Relaxed structures: R-3m KErS2(0001) on Pbam Pb3O4(110)

6 cells of KErS2(0001) on 2 of Pb3O4(110), with [1-100] along [001]; the film is strained by +0.5% and −0.2% in the plane and +0.0% along its normal. The learned potential PET-MAD placed the film on the substrate, for up to three pairs of terminations. DFT then relaxed up to 6 Å on each side of the interface, with the rest of the substrate held and the rest of the film rigid, and the same atoms of each slab alone.

The interface (18 Er, 18 K, 64 O, 48 Pb and 36 S atoms), relaxed in r2SCAN+rVV10:
184
Lattice="6.878 0 0 0 12.0012 0 0 0 57.6" pbc="T T F"
O 3.436 10.559 6.739
O 6.875 10.559 6.739
Pb 1.721 3.037 6.875
Pb 5.16 3.037 6.875
Pb 1.718 9.082 6.956
Pb 5.157 9.082 6.956
O 1.721 5.42 7.233
O 5.16 5.42 7.233
O 1.72 1.005 8.204
O 5.159 1.005 8.204
O 0.003 3.388 8.332
O 3.442 3.388 8.332
Pb 0.001 5.602 8.572
Pb 3.44 5.602 8.572
Pb 3.438 11.629 8.564
Pb 6.877 11.629 8.564
O 0 7.763 8.844
O 3.439 7.763 8.844
O 1.717 10.24 8.99
O 5.156 10.24 8.99
O 1.72 5.706 10.024
O 5.159 5.706 10.024
Pb 1.72 2.165 10.353
Pb 5.159 2.165 10.353
Pb 1.719 8.104 10.399
Pb 5.158 8.104 10.399
O 0.001 0.591 10.499
O 3.44 0.591 10.499
O 0 6.723 12.298
O 3.439 6.723 12.298
Pb 1.72 11.207 12.416
Pb 5.159 11.207 12.416
Pb 1.72 5.146 12.503
Pb 5.159 5.146 12.503
O 1.72 1.618 12.797
O 5.159 1.618 12.797
O 1.72 9.086 13.808
O 5.159 9.086 13.808
O 0 11.577 13.963
O 3.439 11.577 13.963
Pb 0 1.723 14.215
Pb 3.439 1.723 14.215
Pb 0 7.724 14.215
Pb 3.439 7.724 14.215
O 0 3.872 14.467
O 3.439 3.872 14.467
O 1.72 6.362 14.622
O 5.159 6.362 14.622
O 1.72 1.829 15.633
O 5.159 1.829 15.633
Pb 1.72 10.302 15.927
Pb 5.159 10.302 15.927
Pb 1.72 4.242 16.014
Pb 5.159 4.242 16.014
O 0 8.726 16.132
O 3.439 8.726 16.132
O 0 2.861 17.905
O 3.439 2.861 17.905
Pb 1.72 7.345 18.023
Pb 5.159 7.345 18.023
Pb 1.72 1.284 18.11
Pb 5.159 1.284 18.11
O 1.72 9.757 18.404
O 5.159 9.757 18.404
O 1.72 5.224 19.415
O 5.159 5.224 19.415
O 0 7.715 19.569
O 3.439 7.715 19.569
Pb 0 3.862 19.822
Pb 3.439 3.862 19.822
Pb 0 9.863 19.822
Pb 3.439 9.863 19.822
O 0 0.009 20.074
O 3.439 0.009 20.074
O 1.72 2.5 20.228
O 5.159 2.5 20.228
O 1.72 9.968 21.239
O 5.159 9.968 21.239
Pb 1.72 6.44 21.533
Pb 5.159 6.44 21.533
Pb 1.72 0.38 21.62
Pb 5.159 0.38 21.62
O 0 4.864 21.739
O 3.439 4.864 21.739
O 3.437 10.971 23.529
O 6.874 10.953 23.538
Pb 1.729 3.521 23.553
Pb 5.155 3.491 23.599
Pb 1.714 9.407 23.672
Pb 5.157 9.403 23.683
O 5.132 5.847 24.032
O 1.753 5.857 24.029
O 1.694 1.314 24.984
O 5.171 1.32 25.017
O 0.012 3.807 25.127
O 3.433 3.769 25.215
Pb 0.004 5.972 25.427
Pb 3.434 11.931 25.449
Pb 3.447 5.931 25.53
Pb 6.872 11.937 25.465
O 0.003 8.164 25.681
O 3.454 8.139 25.751
O 1.717 10.57 25.846
O 5.153 10.565 25.848
Pb 1.732 2.543 26.916
O 1.683 6.125 26.85
O 5.211 6.121 26.851
Pb 5.124 2.494 27.01
O 3.417 1.049 27.231
Pb 1.733 8.52 27.158
Pb 5.163 8.507 27.174
O 6.876 0.972 27.326
K 0.11 6.177 29.446
K 0.091 10.736 29.498
K 0.124 2.309 29.797
S 1.253 8.41 31.356
S 4.688 2.386 31.542
S 1.278 4.375 31.516
S 4.721 6.378 31.453
S 4.719 10.423 31.476
S 1.288 0.4 31.591
Er 2.434 6.415 32.871
Er 5.846 8.393 32.875
Er 2.437 10.367 32.908
Er 5.827 0.38 33.008
Er 2.437 2.402 33
Er 5.831 4.412 32.967
S 3.546 4.432 34.428
S 0.14 6.421 34.386
S 3.559 8.384 34.38
S 0.134 10.358 34.409
S 3.544 0.369 34.451
S 0.115 2.406 34.454
K 1.26 0.394 36.574
K 4.699 2.395 36.574
K 1.26 4.395 36.574
K 4.699 6.395 36.574
K 1.26 8.395 36.574
K 4.699 10.395 36.574
S 5.847 0.395 38.74
S 2.408 2.395 38.74
S 5.847 4.395 38.74
S 2.408 6.395 38.74
S 5.847 8.396 38.74
S 2.408 10.396 38.74
Er 3.553 0.395 40.206
Er 0.114 2.395 40.206
Er 3.553 4.395 40.206
Er 0.114 6.395 40.206
Er 3.553 8.395 40.206
Er 0.114 10.396 40.206
S 1.258 0.394 41.672
S 4.697 2.394 41.672
S 1.258 4.395 41.672
S 4.697 6.395 41.672
S 1.258 8.395 41.672
S 4.697 10.395 41.672
K 5.845 0.394 43.837
K 2.406 2.395 43.837
K 5.845 4.395 43.837
K 2.406 6.395 43.837
K 5.845 8.395 43.837
K 2.406 10.395 43.837
S 3.562 0.395 45.973
S 0.092 2.395 45.975
S 3.562 4.395 45.973
S 0.092 6.396 45.975
S 3.562 8.396 45.973
S 0.092 10.396 45.975
Er 1.269 0.392 47.462
Er 4.671 2.39 47.498
Er 1.269 4.392 47.462
Er 4.671 6.39 47.498
Er 1.269 8.393 47.462
Er 4.671 10.391 47.498
S 5.837 0.393 48.992
S 2.393 2.395 48.962
S 5.837 4.394 48.992
S 2.393 6.395 48.962
S 5.837 8.394 48.992
S 2.393 10.396 48.962
K 0.118 2.391 50.85
K 0.118 6.391 50.85
K 0.118 10.392 50.85

The strained slab of R-3m KErS2(0001) alone (18 Er, 18 K and 36 S atoms), relaxed in r2SCAN+rVV10:
72
Lattice="6.878 0 0 0 12.0012 0 0 0 34.56" pbc="T T F"
K 0.117 2.397 6.716
K 0.117 6.397 6.716
K 0.117 10.398 6.716
S 1.275 0.397 8.539
S 1.275 4.397 8.539
S 1.275 8.398 8.539
S 4.711 2.397 8.559
S 4.711 6.398 8.559
S 4.711 10.398 8.559
Er 5.834 0.397 10.03
Er 2.441 2.397 10.004
Er 5.834 4.397 10.03
Er 2.441 6.397 10.004
Er 5.834 8.398 10.03
Er 2.441 10.398 10.004
S 3.547 0.397 11.486
S 0.135 2.397 11.482
S 3.547 4.397 11.486
S 0.135 6.398 11.482
S 3.547 8.398 11.486
S 0.135 10.398 11.482
K 1.261 0.397 13.647
K 4.7 2.398 13.647
K 1.261 4.398 13.647
K 4.7 6.398 13.647
K 1.261 8.398 13.647
K 4.7 10.398 13.647
S 5.848 0.398 15.813
S 2.409 2.398 15.813
S 5.848 4.398 15.813
S 2.409 6.398 15.813
S 5.848 8.399 15.813
S 2.409 10.399 15.813
Er 3.554 0.398 17.279
Er 0.115 2.398 17.279
Er 3.554 4.398 17.279
Er 0.115 6.398 17.279
Er 3.554 8.398 17.279
Er 0.115 10.399 17.279
S 1.258 0.397 18.745
S 4.697 2.397 18.745
S 1.258 4.398 18.745
S 4.697 6.398 18.745
S 1.258 8.398 18.745
S 4.697 10.398 18.745
K 5.846 0.397 20.91
K 2.407 2.398 20.91
K 5.846 4.398 20.91
K 2.407 6.398 20.91
K 5.846 8.398 20.91
K 2.407 10.398 20.91
S 3.563 0.398 23.046
S 0.093 2.398 23.049
S 3.563 4.398 23.046
S 0.093 6.399 23.049
S 3.563 8.399 23.046
S 0.093 10.399 23.049
Er 1.269 0.395 24.535
Er 1.269 4.395 24.535
Er 1.269 8.396 24.535
Er 4.672 2.393 24.571
Er 4.672 6.393 24.571
Er 4.672 10.394 24.571
S 2.394 2.398 26.036
S 2.394 6.398 26.036
S 2.394 10.399 26.036
S 5.837 0.397 26.066
S 5.837 4.397 26.066
S 5.837 8.397 26.066
K 0.119 2.394 27.923
K 0.119 6.394 27.923
K 0.119 10.395 27.923
